Relaxed structures from a DFT study of N at the Σ9 (221)[1-10] symmetric tilt grain boundary in bcc Mo

They can include metastable forms and reference structures, such as a clean host or a free molecule. Learned potentials proposed many of the starting structures, and made any amorphous part.

A slab (143 Mo and 1 N atoms), relaxed in r2SCAN with the first 21 atoms held:
144
Lattice="6.6838 6.6838 0 -6.6838 6.6838 0 0 0 37.46" pbc="T T F"
Mo -2.228 5.254 17.166
Mo 2.228 5.254 17.166
Mo 0 11.938 17.166
Mo -4.456 6.879 17.912
Mo 0 6.879 17.912
Mo 4.456 6.879 17.912
Mo 0 1.674 18.195
Mo -2.228 8.359 18.195
Mo 2.228 8.358 18.195
Mo 0 4.345 19.529
Mo -2.228 5.859 19.489
Mo 2.228 5.86 19.489
Mo -2.228 11.029 19.529
Mo 2.228 11.029 19.529
Mo 0 12.543 19.489
Mo -2.228 2.831 19.951
Mo 2.228 2.831 19.951
Mo 0 9.515 19.951
Mo 0 1.417 20.765
Mo -2.228 8.102 20.765
Mo 2.228 8.101 20.765
Mo 0 0.928 6.495
Mo -2.228 7.612 6.495
Mo 2.228 7.612 6.495
Mo -2.228 2.349 6.952
Mo 2.228 2.349 6.952
Mo 0 9.033 6.952
Mo 0 3.864 7.425
Mo -2.228 10.548 7.425
Mo 2.228 10.548 7.425
Mo -2.228 5.33 7.859
Mo 2.228 5.33 7.859
Mo 0 12.014 7.859
Mo -4.456 6.791 8.3
Mo 0 6.791 8.3
Mo 4.456 6.791 8.3
Mo 0 1.588 8.869
Mo -2.228 8.271 8.869
Mo 2.228 8.271 8.869
Mo -2.228 3.065 9.407
Mo 2.228 3.065 9.407
Mo 0 9.749 9.407
Mo -4.456 4.556 9.911
Mo 0 4.556 9.912
Mo 4.456 4.556 9.911
Mo -2.228 6.049 10.451
Mo 2.228 6.049 10.451
Mo 0 12.733 10.451
Mo -4.456 7.538 10.978
Mo 0 7.538 10.978
Mo 4.456 7.538 10.978
Mo 0 2.344 11.539
Mo -2.228 9.028 11.539
Mo 2.228 9.028 11.539
Mo -2.228 3.833 12.052
Mo 2.228 3.833 12.052
Mo 0 10.516 12.052
Mo -4.456 5.325 12.56
Mo 0 5.325 12.561
Mo 4.456 5.326 12.56
Mo 0 0.123 13.099
Mo -2.228 6.807 13.099
Mo 2.228 6.806 13.099
Mo -4.456 8.284 13.628
Mo 0 8.284 13.628
Mo 4.456 8.284 13.628
Mo 0 3.094 14.13
Mo -2.228 9.778 14.13
Mo 2.228 9.778 14.13
Mo -2.228 4.568 14.645
Mo 2.228 4.567 14.646
Mo 0 11.252 14.646
Mo -4.456 6.059 15.197
Mo 0 6.059 15.197
Mo 4.456 6.059 15.197
Mo 0 0.858 15.713
Mo -2.228 7.542 15.712
Mo 2.228 7.542 15.712
Mo -2.228 2.338 16.265
Mo 2.228 2.339 16.265
Mo 0 9.022 16.265
Mo 0 3.827 16.75
Mo -2.227 10.511 16.75
Mo 2.228 10.511 16.749
Mo -4.454 6.589 21.267
Mo -0.001 6.592 21.268
Mo 4.454 6.588 21.265
Mo -2.229 5.024 21.813
Mo 2.229 5.024 21.813
Mo 0 11.707 21.813
Mo 0 3.576 22.231
Mo -2.228 10.257 22.234
Mo 2.226 10.258 22.231
Mo -4.453 8.775 22.791
Mo -0.001 8.778 22.798
Mo 4.456 8.776 22.791
Mo 0.003 0.629 23.34
Mo 2.226 7.31 23.348
Mo -2.231 7.313 23.352
Mo -0.002 5.806 23.845
Mo 4.465 5.811 23.85
Mo -4.464 5.812 23.85
Mo -2.229 4.324 24.359
Mo 2.229 4.322 24.364
Mo -0.002 11.008 24.369
Mo 0.006 2.831 24.886
Mo -2.226 9.531 24.903
Mo 2.225 9.53 24.894
Mo -4.456 8.037 25.426
Mo -0.007 8.043 25.415
Mo 4.458 8.033 25.408
Mo 2.225 6.544 25.919
Mo -2.231 6.554 25.931
Mo 0 13.22 25.962
Mo -0.002 5.049 26.482
Mo -4.46 5.06 26.485
Mo 4.457 5.052 26.487
Mo -2.2 3.563 26.99
Mo 2.223 3.553 27.019
Mo -0.003 10.255 27.045
Mo 2.223 8.751 27.527
Mo -0.008 2.061 27.558
Mo -2.225 8.772 27.574
Mo 4.44 7.265 28.045
Mo -4.466 7.244 28.085
Mo -0.009 7.291 28.052
Mo -2.217 5.832 28.591
Mo 2.203 5.785 28.573
Mo -0.054 12.471 28.689
Mo 2.355 10.927 29.05
Mo -2.293 11.011 29.131
Mo -0.004 4.318 29.159
Mo 2.216 2.821 29.616
Mo -2.203 2.867 29.601
Mo 0.02 9.676 29.687
Mo -0.048 1.411 30.023
Mo 2.26 8.027 30.003
Mo -2.223 8.099 30.043
N 0.811 11.46 30.327
Mo -4.575 6.363 30.501
Mo 0.002 6.624 30.505
Mo 4.363 6.614 30.489
Mo 2.186 5.123 30.944
Mo -2.193 5.201 30.952

A slab (144 Mo and 1 N atoms), relaxed in r2SCAN with the first 21 atoms held:
145
Lattice="6.6838 6.6838 0 -6.6838 6.6838 0 0 0 37.46" pbc="T T F"
Mo -2.228 5.254 17.166
Mo 2.228 5.254 17.166
Mo 0 11.938 17.166
Mo -4.456 6.879 17.912
Mo 0 6.879 17.912
Mo 4.456 6.879 17.912
Mo 0 1.674 18.195
Mo -2.228 8.359 18.195
Mo 2.228 8.358 18.195
Mo 0 4.345 19.529
Mo -2.228 5.859 19.489
Mo 2.228 5.86 19.489
Mo -2.228 11.029 19.529
Mo 2.228 11.029 19.529
Mo 0 12.543 19.489
Mo -2.228 2.831 19.951
Mo 2.228 2.831 19.951
Mo 0 9.515 19.951
Mo 0 1.417 20.765
Mo -2.228 8.102 20.765
Mo 2.228 8.101 20.765
Mo 0 0.929 6.494
Mo -2.228 7.613 6.494
Mo 2.228 7.613 6.494
Mo -2.228 2.35 6.952
Mo 2.228 2.35 6.952
Mo 0 9.034 6.952
Mo 0 3.865 7.424
Mo -2.228 10.549 7.424
Mo 2.228 10.549 7.424
Mo -2.228 5.331 7.859
Mo 2.228 5.331 7.859
Mo 0 12.015 7.859
Mo -4.456 6.792 8.3
Mo 0 6.792 8.3
Mo 4.456 6.792 8.3
Mo 0 1.589 8.869
Mo -2.228 8.272 8.869
Mo 2.228 8.272 8.869
Mo -2.228 3.066 9.407
Mo 2.228 3.066 9.407
Mo 0 9.75 9.407
Mo -4.456 4.557 9.911
Mo 0 4.557 9.911
Mo 4.456 4.557 9.911
Mo -2.228 6.05 10.451
Mo 2.228 6.05 10.451
Mo 0 12.734 10.451
Mo -4.456 7.539 10.978
Mo 0 7.539 10.978
Mo 4.456 7.539 10.978
Mo 0 2.345 11.539
Mo -2.228 9.029 11.539
Mo 2.228 9.029 11.539
Mo -2.228 3.833 12.051
Mo 2.228 3.833 12.051
Mo 0 10.517 12.051
Mo -4.456 5.326 12.56
Mo 0 5.326 12.56
Mo 4.456 5.326 12.56
Mo 0 0.123 13.099
Mo -2.228 6.807 13.099
Mo 2.228 6.807 13.099
Mo -4.456 8.284 13.628
Mo 0 8.284 13.628
Mo 4.456 8.284 13.627
Mo 0 3.094 14.13
Mo -2.228 9.778 14.13
Mo 2.228 9.778 14.13
Mo -2.228 4.568 14.646
Mo 2.228 4.568 14.646
Mo 0 11.252 14.646
Mo -4.456 6.059 15.198
Mo 0 6.059 15.197
Mo 4.456 6.059 15.197
Mo 0 0.858 15.713
Mo -2.228 7.542 15.713
Mo 2.228 7.542 15.713
Mo -2.228 2.339 16.265
Mo 2.228 2.339 16.266
Mo 0 9.022 16.266
Mo 0 3.828 16.75
Mo -2.228 10.512 16.75
Mo 2.228 10.511 16.751
Mo -4.456 6.591 21.273
Mo -0.001 6.59 21.271
Mo 4.456 6.59 21.271
Mo -2.229 5.024 21.811
Mo 2.228 5.026 21.811
Mo 0.002 11.708 21.811
Mo 0 3.574 22.234
Mo -2.228 10.259 22.234
Mo 2.228 10.258 22.232
Mo -4.456 8.778 22.795
Mo 0.001 8.777 22.793
Mo 4.456 8.777 22.795
Mo 0 0.63 23.354
Mo -2.227 7.313 23.353
Mo 2.227 7.313 23.35
Mo -4.454 5.811 23.846
Mo -0.001 5.808 23.846
Mo 4.456 5.808 23.845
Mo -2.227 4.326 24.366
Mo 2.225 4.323 24.372
Mo 0.001 11.011 24.365
Mo -0.001 2.844 24.897
Mo -2.225 9.53 24.894
Mo 2.229 9.531 24.898
Mo -4.454 8.043 25.413
Mo -0.002 8.043 25.416
Mo 4.456 8.042 25.417
Mo -2.23 6.549 25.939
Mo 2.23 6.548 25.925
Mo 0.001 13.236 25.937
Mo -4.454 5.059 26.478
Mo -0.006 5.06 26.489
Mo 4.459 5.062 26.486
Mo -2.222 3.565 27.015
Mo 2.234 3.574 27.003
Mo -0.003 10.25 27.008
Mo 2.229 8.771 27.549
Mo 0.007 2.085 27.561
Mo -2.234 8.772 27.565
Mo -4.451 7.263 28.05
Mo -0.002 7.27 28.054
Mo 4.461 7.27 28.06
Mo -2.247 5.794 28.618
Mo 2.231 5.799 28.587
Mo 0.018 12.472 28.604
Mo 0.01 4.3 29.131
Mo 2.236 10.956 29.149
Mo -2.226 10.992 29.155
Mo -2.222 2.851 29.618
Mo -0.006 9.533 29.61
Mo 2.216 2.864 29.668
Mo 2.233 8.064 30.044
Mo -0.057 1.353 30.107
Mo -2.148 8.059 30.068
Mo 0.005 6.556 30.503
Mo 4.451 6.551 30.52
Mo -4.464 6.579 30.577
Mo -2.232 5.129 30.98
Mo 2.222 5.208 30.98
Mo 0.03 11.773 30.963
N -4.913 8.368 31.173
